Relaxed point defects in GeSO5 (C2/c)

Each is one defect in a periodic cell, named by the atoms that it adds and removes. Nearby atoms may have rearranged, and its site needn't be the most stable one. Unless it was free, the lattice is the bulk crystal's, which may come from another functional.

F in place of one O atom (FGe12O59S12, charge -1), loosely relaxed in r2SCAN:
84
Lattice="-2.7763 -7.9622 5.8903 -6.5577 7.9622 -0.1314 -3.7814 -7.9622 -6.0216" pbc="T T T"
S -4.434 -6.778 -4.708
S -7.751 -2.682 -4.635
O -5.361 -5.832 -3.885
O -8.711 -1.866 -3.87
O -7.029 -3.584 -3.743
O -3.789 -7.605 -3.559
Ge -5.14 -4.102 -3.156
Ge -8.575 -0.021 -3.187
Ge -5.196 -11.905 -3.061
O -6.638 -8.415 -2.551
O -9.88 -4.464 -2.602
O -6.624 -0.542 -2.573
O -4.923 -10.087 -2.396
O -8.215 -6.194 -2.423
O -3.314 -4.365 -2.394
O -4.938 -2.25 -2.361
O -8.232 1.81 -2.441
O -9.19 -8.664 -1.684
S -9.165 -5.348 -1.677
O -5.887 -4.696 -1.66
S -5.853 -9.234 -1.621
S -5.888 -1.392 -1.643
O -9.108 -0.662 -1.627
O -2.646 -0.695 -1.579
O -5.916 3.315 -1.633
O -5.86 -12.546 -1.549
S -2.586 -5.295 -1.539
O -10.135 -6.205 -0.966
O -6.853 -2.249 -0.896
O -6.869 5.753 -0.914
O -6.767 -10.089 -0.842
O -3.566 -6.138 -0.816
O -3.599 1.735 -0.82
O -8.443 -12.501 -0.673
O -11.707 -8.517 -0.748
O -5.103 -8.357 -0.721
O -8.429 -4.525 -0.71
O -5.171 -0.549 -0.678
O -8.39 3.454 -0.683
Ge -9.852 -7.997 -0.193
Ge -6.557 -4.016 -0.178
Ge -9.793 0.091 -0.187
Ge -3.299 -0.055 -0.064
Ge -6.56 3.988 -0.13
Ge -6.19 -11.79 0.015
O -11.002 -3.025 0.038
O -7.962 0.624 0.338
O -8.007 -7.493 0.354
O -4.714 4.482 0.393
O -9.565 -9.778 0.547
O -4.723 -3.609 0.487
O -6.303 -5.821 0.578
O -3.079 -1.884 0.638
O -1.584 0.177 0.664
O -6.246 2.243 0.693
O -9.303 -1.57 0.757
F -5.387 -13.027 1.023
S -10.344 -2.486 1.243
O -7.242 -11.24 1.313
O -10.543 -7.343 1.276
S -7.264 -6.662 1.311
O -7.23 -3.38 1.327
O -7.259 4.656 1.346
O -3.985 -7.247 1.414
S -4.015 -2.712 1.407
O -4.097 0.604 1.372
S -7.248 1.389 1.362
O -4.822 -9.731 2.143
O -8.211 -5.821 2.069
O -9.769 -3.53 2.076
O -4.974 -1.859 2.135
O -8.218 2.221 2.105
O -6.54 -7.542 2.23
O -6.584 0.477 2.293
O -3.268 -3.531 2.374
Ge -7.902 -4.031 2.814
Ge -4.685 -7.926 2.89
Ge -4.699 -0.041 2.874
O -6.113 -4.484 3.435
O -9.377 -0.424 3.399
O -7.727 -2.182 3.51
O -4.433 -6.183 3.637
S -8.668 -1.347 4.283
S -5.388 -5.339 4.411

F in place of one O atom (FGe12O59S12, atomic moments summing to 0.9 μB), loosely relaxed in r2SCAN:
84
Lattice="-2.7763 -7.9622 5.8903 -6.5577 7.9622 -0.1314 -3.7814 -7.9622 -6.0216" pbc="T T T"
S -7.733 -2.655 -4.609
S -4.469 -6.639 -4.542
O -5.421 -5.719 -3.854
O -8.706 -1.81 -3.889
O -7.007 -3.503 -3.644
O -3.785 -7.476 -3.54
Ge -8.463 -0.005 -3.154
Ge -8.43 -7.952 -3.145
Ge -5.216 -4.028 -2.953
O -9.825 -4.48 -2.661
O -6.557 -8.415 -2.623
O -6.582 -0.528 -2.561
O -3.352 -4.473 -2.512
O -8.148 -6.176 -2.385
O -8.189 1.815 -2.431
O -4.902 -10.148 -2.348
O -4.9 -2.24 -2.268
O -5.782 -12.714 -1.743
O -9.132 -8.625 -1.678
S -9.13 -5.321 -1.685
O -9.121 -0.662 -1.671
S -5.848 -9.256 -1.64
S -2.581 -5.301 -1.556
S -5.882 -1.361 -1.583
O -5.839 3.303 -1.605
O -5.902 -4.733 -1.529
O -2.575 -0.681 -1.541
O -10.098 -6.169 -0.958
O -6.818 -10.059 -0.885
O -6.851 -2.217 -0.873
O -6.8 5.78 -0.882
O -11.68 -8.437 -0.79
O -3.518 -6.142 -0.791
O -3.591 1.757 -0.846
O -8.41 3.555 -0.789
O -8.491 -12.433 -0.749
O -5.1 -8.389 -0.719
O -8.426 -4.465 -0.721
O -5.16 -0.507 -0.641
Ge -6.482 -12.007 -0.296
Ge -9.83 -7.959 -0.207
Ge -9.817 0.005 -0.197
Ge -6.533 3.983 -0.154
Ge -6.588 -4.001 -0.087
Ge -3.288 -0.007 -0.075
O -11.141 -3.52 0.34
O -7.982 -7.483 0.397
O -7.939 0.452 0.353
O -4.721 -3.503 0.467
O -4.666 4.443 0.471
O -6.253 -13.829 0.604
O -9.544 -9.768 0.556
O -9.52 -1.759 0.574
O -1.449 0.465 0.569
O -6.268 2.182 0.562
O -6.299 -5.778 0.662
O -3.028 -1.801 0.655
O -10.53 -7.312 1.273
S -10.486 -2.628 1.281
S -7.24 1.34 1.293
O -7.224 4.684 1.296
O -3.976 -7.293 1.401
S -7.275 -6.634 1.364
O -7.281 -3.295 1.35
S -3.987 -2.641 1.4
O -3.999 0.671 1.385
F -7.326 -11.23 1.481
O -8.234 2.214 1.931
O -4.944 -9.748 2.092
O -8.253 -5.781 2.067
O -4.944 -1.79 2.132
O -6.554 -7.49 2.311
O -3.245 -3.485 2.343
O -9.78 -3.424 2.301
O -6.531 0.531 2.289
Ge -7.924 3.993 2.733
Ge -7.95 -3.978 2.818
Ge -4.666 -7.97 2.873
O -6.112 -4.524 3.336
O -9.345 -0.49 3.327
O -4.406 -6.188 3.632
O -7.64 -2.187 3.574
S -5.401 -5.344 4.329
S -8.615 -1.333 4.279

F in place of one O atom (FGe24O119S24, charge +1), relaxed in r2SCAN:
168
Lattice="-5.5526 0 11.7806 13.1153 0 0.2627 -0.5025 11.9433 -5.956" pbc="T T T"
Ge 2.77 11.937 -5.874
S 2.099 9.29 -4.405
S 8.62 9.298 -4.29
O 1.148 10.138 -3.652
O 7.66 10.15 -3.562
O 2.831 8.435 -3.464
O 9.353 8.455 -3.338
Ge 4.691 7.943 -2.877
Ge 1.521 11.891 -2.87
Ge 11.203 7.991 -2.773
O 0.003 7.547 -2.479
O 3.319 11.456 -2.361
O 6.544 7.465 -2.295
O -1.618 9.769 -2.278
O 1.647 5.793 -2.197
O 9.813 11.471 -2.226
O 8.233 5.767 -2.062
O 4.984 9.746 -2.118
S 0.724 6.718 -1.524
O 0.67 3.349 -1.442
O 3.992 7.301 -1.398
S 4.029 10.592 -1.39
O 0.73 11.263 -1.438
O 7.26 3.312 -1.335
S 7.266 6.617 -1.338
O 10.547 7.319 -1.286
S 10.536 10.613 -1.276
O 7.267 11.283 -1.331
O -0.312 5.923 -0.773
O 2.994 1.795 -0.65
O 3.041 9.764 -0.678
O 6.299 5.772 -0.609
O 1.442 7.543 -0.562
O -1.845 11.463 -0.595
O 9.592 1.806 -0.518
O 9.571 9.767 -0.548
O 4.69 3.499 -0.445
O 7.989 7.475 -0.393
O 4.727 11.46 -0.444
O 11.276 3.503 -0.304
Ge -0.051 4.229 -0.114
Ge 0.011 11.941 0.023
Ge 6.564 3.979 0.135
Ge 3.323 7.974 0.084
Ge 9.848 7.971 0.192
O -1.41 8.458 0.525
O 1.834 4.51 0.552
O 5.127 0.483 0.674
O 8.44 4.457 0.73
O 5.163 8.455 0.656
O 11.702 0.373 0.822
F 0.284 1.997 0.757
O 3.556 6.179 0.808
O 0.278 10.157 0.767
O 6.826 2.181 0.877
O 10.13 6.167 0.931
O 6.85 10.158 0.89
O -0.645 4.584 1.474
S 2.58 5.331 1.523
O 2.592 8.635 1.54
S -0.695 9.307 1.484
O 2.54 0.645 1.555
S -0.794 1.168 1.579
S 5.861 1.339 1.612
O 5.873 4.646 1.607
S 5.883 9.31 1.612
O 9.153 0.652 1.666
S 9.167 5.319 1.666
O 9.153 8.625 1.668
O -1.666 10.151 2.208
O 4.898 2.189 2.342
O 1.617 6.178 2.257
O 4.908 10.154 2.332
O 11.459 2.182 2.394
O 3.293 4.45 2.449
O 8.206 6.162 2.402
O 0.03 8.451 2.431
O -0.014 0.443 2.527
O 6.589 0.487 2.56
O 9.91 4.469 2.612
O 6.598 8.451 2.561
Ge -1.362 4.021 2.979
Ge 1.896 7.963 3.011
Ge 8.444 0.002 3.144
Ge 5.175 3.983 3.077
Ge 8.456 7.963 3.14
O 0.475 3.44 3.499
O -2.789 7.468 3.464
O 0.462 11.454 3.529
O 3.751 7.478 3.597
O -4.383 9.757 3.623
O 7.038 3.501 3.668
O -1.086 5.779 3.686
O 7.035 11.457 3.664
O 2.187 1.775 3.776
O 5.439 5.775 3.813
O 2.161 9.762 3.763
O 8.727 1.796 3.877
O -2.065 3.296 4.414
S -2.074 6.621 4.418
O -2.084 11.283 4.431
S 1.207 2.623 4.485
O 4.473 3.324 4.548
S 4.476 6.623 4.545
O 1.2 7.296 4.481
S 1.174 10.594 4.474
O 4.472 11.283 4.543
S 7.764 2.645 4.611
O 7.774 7.296 4.617
S 7.761 10.6 4.61
O -3.034 5.756 5.128
O 0.241 1.781 5.216
O 0.218 9.748 5.206
O 6.802 1.798 5.344
O 3.511 5.777 5.276
O 6.791 9.75 5.328
O -4.641 11.454 5.305
O 1.912 3.508 5.415
O -1.353 7.463 5.373
O 1.883 11.465 5.436
O 5.205 7.475 5.491
O 8.497 3.494 5.559
Ge -2.768 3.971 5.892
Ge 3.789 3.989 6.024
Ge 0.508 7.947 5.96
Ge 3.685 11.909 5.979
Ge 7.084 0.013 6.099
Ge 7.06 7.964 6.079
O -4.191 8.45 6.43
O -0.913 4.458 6.478
O 2.351 8.434 6.548
O 2.373 0.486 6.56
O 5.652 4.47 6.618
O -2.495 10.148 6.648
O 8.928 0.499 6.686
O -2.501 2.194 6.658
O 0.778 6.156 6.699
O 4.023 10.142 6.746
O 4.057 2.194 6.766
O 7.341 6.176 6.838
O -0.199 0.67 7.439
S -3.468 1.344 7.38
O -3.466 4.645 7.364
S -0.187 5.309 7.429
O -0.185 8.619 7.43
S 3.096 1.347 7.502
O 3.092 4.646 7.498
O 6.349 8.647 7.536
O 6.377 0.679 7.566
S 6.372 5.331 7.563
O 2.128 2.193 8.228
O -1.152 6.158 8.159
O -2.753 0.49 8.33
O 5.408 6.18 8.291
O 8.676 2.191 8.375
O 0.535 4.455 8.378
O 3.824 0.501 8.455
O 7.095 4.481 8.524
Ge -4.167 3.974 8.83
Ge -0.898 0.003 8.909
Ge 5.68 0.003 9.03
Ge 2.391 3.983 8.969
O -2.332 3.499 9.454
O 4.274 3.498 9.571
O -0.636 1.799 9.657
O 5.967 1.793 9.805
S -1.594 2.644 10.396
S 4.996 2.646 10.515

F in place of one O atom (FGe12O59S12, charge +1), loosely relaxed in HSE06:
84
Lattice="-2.7763 -7.9622 5.8903 -6.5577 7.9622 -0.1314 -3.7814 -7.9622 -6.0216" pbc="T T T"
S -7.73 -2.66 -4.607
S -4.562 -6.792 -4.449
O -5.419 -5.794 -3.882
O -8.657 -1.824 -3.835
O -6.968 -3.51 -3.698
O -3.778 -7.516 -3.515
Ge -5.133 -3.97 -3.054
Ge -8.332 -0.049 -3.086
O -6.568 -8.383 -2.597
O -9.908 -4.455 -2.573
O -6.536 -0.523 -2.574
O -3.308 -4.53 -2.521
O -8.226 -6.151 -2.431
O -8.159 1.777 -2.398
O -4.937 -10.128 -2.332
O -4.865 -2.203 -2.324
S -5.842 -9.207 -1.652
O -9.126 -8.597 -1.669
S -9.158 -5.315 -1.665
O -5.891 -12.553 -1.57
S -2.56 -5.335 -1.553
O -5.843 -4.656 -1.611
S -5.847 -1.378 -1.609
O -9.096 -0.656 -1.641
O -5.857 3.345 -1.6
O -2.588 -0.64 -1.538
O -6.854 -9.992 -0.889
O -10.093 -6.166 -0.918
O -6.804 -2.221 -0.91
O -6.805 5.787 -0.866
O -11.682 -8.448 -0.817
O -3.505 -6.167 -0.804
O -3.507 1.804 -0.776
O -8.409 3.513 -0.775
O -8.391 -12.426 -0.719
O -5.105 -8.379 -0.722
O -8.404 -4.476 -0.746
O -5.16 -0.508 -0.663
Ge -6.613 -11.685 -0.241
Ge -9.84 -7.968 -0.195
Ge -9.806 0.016 -0.18
Ge -6.559 -4.03 -0.125
Ge -3.367 -0.034 -0.103
Ge -6.558 4.002 -0.134
O -4.736 -11.405 0.446
O -8.004 -7.488 0.44
O -7.982 0.508 0.422
O -9.577 -9.767 0.534
O -4.72 -3.518 0.498
O -9.587 -1.778 0.541
O -4.702 4.461 0.501
F -6.287 -13.94 0.617
O -6.317 -5.801 0.601
O -1.418 0.375 0.58
O -6.316 2.205 0.624
O -3.059 -1.811 0.651
O -7.209 -11.356 1.337
O -10.581 -7.339 1.276
O -7.255 -3.345 1.332
S -10.542 -2.625 1.265
O -7.264 4.638 1.342
O -3.979 -7.3 1.407
S -7.264 -6.632 1.357
S -3.992 -2.649 1.413
O -3.978 0.646 1.39
S -7.257 1.356 1.355
O -4.925 -9.745 2.144
O -8.204 -5.777 2.087
O -4.933 -1.795 2.146
O -8.208 2.191 2.104
O -9.818 -3.499 2.177
O -6.523 -7.468 2.29
O -6.53 0.499 2.283
O -3.244 -3.474 2.356
Ge -7.956 -3.973 2.809
Ge -4.664 -7.954 2.879
Ge -1.395 -3.985 2.942
Ge -4.707 0.017 2.859
O -6.082 -4.465 3.437
O -9.379 -0.483 3.356
O -7.698 -2.177 3.533
O -4.399 -6.159 3.635
S -8.639 -1.334 4.277
S -5.35 -5.314 4.362

F in place of one O atom (FGe12O59S12, atomic moments summing to 0.8 μB), loosely relaxed in HSE06:
84
Lattice="-2.7763 -7.9622 5.8903 -6.5577 7.9622 -0.1314 -3.7814 -7.9622 -6.0216" pbc="T T T"
S -7.753 -2.63 -4.606
S -5.066 -7.099 -4.084
O -5.471 -5.711 -3.898
O -8.711 -1.784 -3.879
O -7.011 -3.452 -3.666
O -3.766 -7.441 -3.561
Ge -5.122 -3.949 -3.076
Ge -8.404 -0.012 -3.122
O -9.865 -4.471 -2.614
O -6.654 -8.47 -2.463
O -3.301 -4.466 -2.462
O -6.58 -0.495 -2.54
O -4.936 -10.12 -2.358
O -8.206 -6.184 -2.42
O -8.187 1.793 -2.413
O -4.89 -2.167 -2.317
O -9.184 -8.619 -1.674
S -9.144 -5.327 -1.684
O -9.129 -0.65 -1.663
O -5.865 -12.564 -1.643
S -5.88 -9.323 -1.564
O -5.846 -4.622 -1.625
S -5.863 -1.345 -1.598
O -2.602 -0.663 -1.569
O -5.853 3.332 -1.604
S -2.573 -5.328 -1.542
O -10.096 -6.158 -0.941
O -6.808 -2.19 -0.871
O -6.811 5.771 -0.876
O -6.794 -10.176 -0.824
O -11.704 -8.451 -0.811
O -3.532 -6.172 -0.819
O -8.399 -4.482 -0.759
O -3.53 1.782 -0.792
O -8.387 -12.463 -0.731
O -5.124 -8.459 -0.665
O -5.152 -0.476 -0.663
O -8.399 3.473 -0.735
Ge -9.871 -7.955 -0.204
Ge -9.823 0.005 -0.19
Ge -6.493 -12 -0.094
Ge -6.557 -4.007 -0.139
Ge -3.315 -0.021 -0.105
Ge -6.544 3.989 -0.136
O -11.193 -3.424 0.296
O -8.007 -7.473 0.407
O -7.968 0.518 0.377
O -9.597 -9.744 0.536
O -4.719 -3.513 0.472
O -1.456 0.425 0.535
O -4.7 4.468 0.495
F -6.117 -13.571 0.593
O -6.313 -5.795 0.579
O -9.516 -1.753 0.576
O -3.056 -1.812 0.642
O -6.279 2.195 0.611
O -7.236 -11.273 1.341
O -10.555 -7.313 1.278
S -7.262 -6.629 1.329
O -7.242 -3.35 1.334
S -10.487 -2.613 1.266
S -7.248 1.358 1.323
O -7.255 4.641 1.329
O -3.965 -7.295 1.403
S -3.994 -2.65 1.396
O -3.943 0.605 1.427
O -4.897 -9.746 2.125
O -8.196 -5.781 2.076
O -4.953 -1.809 2.124
O -8.195 2.192 2.058
O -6.522 -7.481 2.248
O -9.779 -3.474 2.204
O -3.256 -3.484 2.326
O -6.532 0.484 2.25
Ge -7.928 -3.986 2.816
Ge -4.665 -7.96 2.867
Ge -1.388 -3.962 2.933
Ge -4.724 -0.019 2.871
O -9.372 -0.5 3.346
O -6.083 -4.487 3.436
O -7.685 -2.184 3.549
O -4.413 -6.186 3.62
S -8.641 -1.344 4.278
S -5.346 -5.335 4.369

F in place of one O atom (FGe12O59S12, charge -1), loosely relaxed in HSE06:
84
Lattice="-2.7763 -7.9622 5.8903 -6.5577 7.9622 -0.1314 -3.7814 -7.9622 -6.0216" pbc="T T T"
S -4.436 -6.77 -4.694
S -7.752 -2.68 -4.635
O -5.347 -5.839 -3.869
O -8.694 -1.867 -3.862
O -7.021 -3.578 -3.763
O -3.785 -7.603 -3.575
Ge -5.14 -4.105 -3.155
Ge -8.577 -0.022 -3.187
Ge -5.198 -11.903 -3.061
O -9.888 -4.471 -2.585
O -6.629 -0.552 -2.557
O -6.641 -8.416 -2.529
O -4.94 -10.083 -2.398
O -8.23 -6.191 -2.433
O -3.32 -4.378 -2.39
O -4.95 -2.252 -2.373
O -8.248 1.811 -2.45
O -9.187 -8.645 -1.684
S -9.163 -5.35 -1.679
O -5.884 -4.679 -1.658
O -5.867 -12.524 -1.552
S -5.851 -9.233 -1.618
S -5.883 -1.397 -1.647
O -2.631 -0.674 -1.574
O -9.105 -0.64 -1.625
O -5.915 3.335 -1.629
S -2.584 -5.297 -1.546
O -10.113 -6.205 -0.961
O -6.83 -2.249 -0.891
O -6.849 5.759 -0.904
O -6.745 -10.084 -0.83
O -11.7 -8.518 -0.767
O -3.549 -6.134 -0.814
O -3.589 1.728 -0.817
O -8.452 -12.51 -0.691
O -5.091 -8.362 -0.739
O -8.42 -4.53 -0.732
O -5.159 -0.559 -0.699
O -8.385 3.455 -0.71
Ge -9.85 -7.997 -0.194
Ge -6.557 -4.016 -0.178
Ge -9.789 0.097 -0.187
Ge -3.298 -0.057 -0.063
Ge -6.561 3.992 -0.129
Ge -6.178 -11.79 0.015
O -11.009 -3.016 0.055
O -8.015 -7.491 0.379
O -7.97 0.632 0.357
O -4.722 4.487 0.414
O -9.583 -9.781 0.539
O -4.734 -3.603 0.51
O -6.325 -5.823 0.572
O -3.099 -1.885 0.632
O -9.32 -1.571 0.747
O -1.597 0.193 0.711
O -6.264 2.244 0.687
F -5.394 -13.045 0.99
S -10.345 -2.482 1.247
O -7.243 -11.272 1.307
O -10.543 -7.364 1.276
S -7.266 -6.661 1.315
O -7.236 -3.398 1.326
O -7.263 4.642 1.346
O -3.987 -7.264 1.411
S -4.015 -2.711 1.408
O -4.105 0.584 1.368
S -7.249 1.395 1.364
O -8.196 -5.825 2.079
O -9.762 -3.52 2.062
O -4.955 -1.864 2.147
O -8.204 2.222 2.112
O -4.805 -9.727 2.152
O -6.532 -7.536 2.216
O -6.579 0.486 2.276
O -3.259 -3.528 2.353
Ge -7.904 -4.031 2.815
Ge -4.683 -7.924 2.889
Ge -4.696 -0.04 2.874
O -6.128 -4.499 3.447
O -9.381 -0.431 3.413
O -7.743 -2.18 3.505
O -4.456 -6.18 3.626
S -8.664 -1.347 4.283
S -5.397 -5.346 4.409
